Relaxed structures: BeZn2CdSe4

In BeZn2CdSe4, every Se atom was replaced by S or Te. Each began in the structure of BeZn2CdSe4, and the atoms and the lattice relaxed within its symmetry.

BeZn2CdS4 (P-42m), held on the lattice of BeZn2CdSe4, relaxed in r2SCAN:
{"group": "P-42m", "cell": {"a": 5.687, "c": 5.597}, "sites": [["Be", "1a", 0, 0, 0], ["Cd", "1d", 0.5, 0.5, 0], ["S", "4n", 0.2254, 0.2254, 0.753], ["Zn", "2f", 0, 0.5, 0.5]]}

BeZn2CdS4 (P-42m), held on the lattice of BeZn2CdSe4, relaxed in PBEsol:
{"group": "P-42m", "cell": {"a": 5.646, "c": 5.563}, "sites": [["Be", "1a", 0, 0, 0], ["Cd", "1d", 0.5, 0.5, 0], ["S", "4n", 0.2254, 0.2254, 0.7534], ["Zn", "2f", 0, 0.5, 0.5]]}
